Relaxed crystal structures

CaAgSn (P-6m2), relaxed in r2SCAN:
{"group": "P-6m2", "cell": {"a": 4.809, "c": 11.031}, "sites": [["Ca", "1a", 0, 0, 0], ["Ca", "2g", 0, 0, 0.3317], ["Ag", "1d", "1/3", "2/3", 0.5], ["Ag", "2i", "2/3", "1/3", 0.1895], ["Sn", "1f", "2/3", "1/3", 0.5], ["Sn", "2h", "1/3", "2/3", 0.1437]]}

Cs3AgSn4 (Pmmn), relaxed in r2SCAN:
{"group": "Pmmn", "origin": 2, "cell": {"a": 13.871, "b": 7.568, "c": 6.754}, "sites": [["Cs", "2b", 0.25, 0.75, 0.0543], ["Cs", "4f", 0.5106, 0.25, 0.3345], ["Ag", "2a", 0.25, 0.25, 0.1886], ["Sn", "4e", 0.25, 0.4535, 0.5446], ["Sn", "4f", 0.361, 0.25, 0.834]]}

Cs2CaSn4 (Cmcm), no spin, relaxed in r2SCAN:
{"group": "Cmcm", "cell": {"a": 8.562, "b": 13.943, "c": 11.087}, "sites": [["Ca", "4a", 0, 0, 0], ["Cs", "4b", 0, 0.5, 0], ["Cs", "4c", 0, 0.763, 0.25], ["Sn", "8g", 0.1756, 0.0543, 0.25], ["Sn", "8f", 0, 0.2102, 0.1219]]}

Cs3AgSn4 (Cmcm), no spin, relaxed in r2SCAN:
{"group": "Cmcm", "cell": {"a": 12.533, "b": 13.74, "c": 8.261}, "sites": [["Ag", "4a", 0, 0, 0], ["Cs", "8g", 0.2911, 0.3358, 0.25], ["Cs", "4c", 0, 0.5497, 0.25], ["Sn", "8g", 0.125, 0.0986, 0.25], ["Sn", "8f", 0, 0.2492, 0.0755]]}

Cs3AgSn4 (Imm2), relaxed in r2SCAN:
{"group": "Imm2", "cell": {"a": 14.474, "b": 7.382, "c": 6.734}, "sites": [["Ag", "2a", 0, 0, 0], ["Cs", "2b", 0, 0.5, 0.8675], ["Cs", "4c", 0.2503, 0, 0.1213], ["Sn", "4d", 0, 0.2122, 0.3548], ["Sn", "4c", 0.106, 0, 0.6415]]}

CaMgSn (F-43m), relaxed in r2SCANh:
{"group": "F-43m", "cell": {"a": 7.133}, "sites": [["Sn", "4a", 0, 0, 0], ["Ca", "4c", 0.25, 0.25, 0.25], ["Mg", "4d", 0.75, 0.75, 0.75]]}
